Relaxed crystal structures

La3Rh4Zn4 (Immm), relaxed in r2SCAN:
{"group": "Immm", "cell": {"a": 4.137, "b": 7.302, "c": 14.204}, "sites": [["La", "2a", 0, 0, 0], ["La", "4j", 0.5, 0, 0.3749], ["Rh", "4h", 0, 0.1935, 0.5], ["Rh", "4i", 0, 0, 0.2234], ["Zn", "8l", 0, 0.3145, 0.3272]]}

TiFe2Zn (Fm-3m), relaxed in r2SCAN:
{"group": "Fm-3m", "cell": {"a": 5.981}, "sites": [["Ti", "4a", 0, 0, 0], ["Zn", "4b", 0.5, 0.5, 0.5], ["Fe", "8c", 0.25, 0.25, 0.25]]}

CaFeZnAs2 (P4/nmm), relaxed in r2SCAN:
{"group": "P4/nmm", "origin": 2, "cell": {"a": 3.932, "c": 12.629}, "sites": [["Fe", "2a", 0.75, 0.25, 0], ["Zn", "2b", 0.75, 0.25, 0.5], ["Ca", "2c", 0.25, 0.25, 0.7615], ["As", "2c", 0.25, 0.25, 0.1119], ["As", "2c", 0.25, 0.25, 0.3719]]}

Ba2FeCoZn2As4 (P-4m2), relaxed in r2SCAN:
{"group": "P-4m2", "cell": {"a": 4.077, "c": 13.209}, "sites": [["Fe", "1a", 0, 0, 0], ["Co", "1b", 0.5, 0.5, 0], ["Zn", "1c", 0.5, 0.5, 0.5], ["Zn", "1d", 0, 0, 0.5], ["Ba", "2g", 0, 0.5, 0.7579], ["As", "2g", 0, 0.5, 0.0988], ["As", "2g", 0, 0.5, 0.3841]]}

BaCoZnAs2 (I-4m2), relaxed in r2SCAN:
{"group": "I-4m2", "cell": {"a": 4.075, "c": 13.384}, "sites": [["Ba", "2a", 0, 0, 0], ["Co", "2c", 0, 0.5, 0.25], ["Zn", "2d", 0, 0.5, 0.75], ["As", "4e", 0, 0, 0.3578]]}

BaCoZnAs2 (Imma), relaxed in r2SCAN:
{"group": "Imma", "cell": {"a": 11.598, "b": 13.274, "c": 5.759}, "sites": [["Ba", "4e", 0, 0.25, 0.7431], ["Ba", "4c", 0.25, 0.25, 0.25], ["Co", "8f", 0.1263, 0, 0], ["Zn", "8f", 0.3725, 0, 0], ["As", "8h", 0, 0.1052, 0.2319], ["As", "8g", 0.25, 0.8905, 0.25]]}

Sr3LaFe4Zn4As8 (P4mm), relaxed in r2SCAN:
{"group": "P4mm", "cell": {"a": 5.652, "c": 12.845}, "sites": [["Fe", "4d", 0.2461, 0.2461, 0], ["Zn", "4d", 0.2511, 0.2511, 0.495], ["La", "1a", 0, 0, 0.2232], ["Sr", "1b", 0.5, 0.5, 0.2381], ["Sr", "2c", 0.5, 0, 0.7567], ["As", "2c", 0.5, 0, 0.1079], ["As", "2c", 0.5, 0, 0.3712], ["As", "1a", 0, 0, 0.6157], ["As", "1b", 0.5, 0.5, 0.6189], ["As", "1a", 0, 0, 0.888], ["As", "1b", 0.5, 0.5, 0.8955]]}

MgFe2ZnGe2 (P4/nmm), relaxed in r2SCAN:
{"group": "P4/nmm", "origin": 2, "cell": {"a": 3.799, "c": 12.666}, "sites": [["Fe", "4f", 0.75, 0.25, 0.261], ["Mg", "2c", 0.25, 0.25, 0.9145], ["Zn", "2c", 0.25, 0.25, 0.4093], ["Ge", "2c", 0.25, 0.25, 0.131], ["Ge", "2c", 0.25, 0.25, 0.6053]]}

SrFeZnGeAs (P4/nmm), relaxed in r2SCAN:
{"group": "P4/nmm", "origin": 2, "cell": {"a": 4.173, "c": 11.804}, "sites": [["Fe", "2a", 0.75, 0.25, 0], ["Zn", "2b", 0.75, 0.25, 0.5], ["Sr", "2c", 0.25, 0.25, 0.7677], ["Ge", "2c", 0.25, 0.25, 0.0934], ["As", "2c", 0.25, 0.25, 0.3718]]}

Ba2Fe2Zn2GeAs3 (Pm), relaxed in r2SCAN:
{"group": "Pm", "cell": {"a": 4.076, "b": 4.061, "c": 13.449, "beta": 90.81}, "sites": [["Ba", "1a", 0, 0, 0], ["Ba", "1b", 0.4773, 0.5, 0.4939], ["Fe", "1a", 0.464, 0, 0.2421], ["Fe", "1b", 0.0112, 0.5, 0.2464], ["Zn", "1a", 0.4884, 0, 0.7474], ["Zn", "1b", 0.9884, 0.5, 0.7474], ["Ge", "1a", 0.9626, 0, 0.3469], ["As", "1a", 0.9831, 0, 0.6335], ["As", "1b", 0.4938, 0.5, 0.8617], ["As", "1b", 0.5144, 0.5, 0.142]]}

Sr3Fe2CoZn3As6 (Pmmn), relaxed in r2SCAN:
{"group": "Pmmn", "origin": 2, "cell": {"a": 12.001, "b": 4.006, "c": 12.906}, "sites": [["Co", "2b", 0.25, 0.75, 0.0019], ["Fe", "4f", 0.0814, 0.25, -0.0005], ["Zn", "2b", 0.25, 0.75, 0.4991], ["Zn", "4f", 0.0833, 0.25, 0.4997], ["Sr", "2a", 0.25, 0.25, 0.7626], ["Sr", "4f", 0.5825, 0.25, 0.7575], ["As", "2a", 0.25, 0.25, 0.1029], ["As", "4f", 0.5843, 0.25, 0.1068], ["As", "2a", 0.25, 0.25, 0.3768], ["As", "4f", 0.5841, 0.25, 0.3785]]}

BaFeZnAs2 (P4/nmm), relaxed in revTPSS:
{"group": "P4/nmm", "origin": 2, "cell": {"a": 4.043, "c": 12.966}, "sites": [["Fe", "2a", 0.75, 0.25, 0], ["Zn", "2b", 0.75, 0.25, 0.5], ["Ba", "2c", 0.25, 0.25, 0.7595], ["As", "2c", 0.25, 0.25, 0.0977], ["As", "2c", 0.25, 0.25, 0.3809]]}
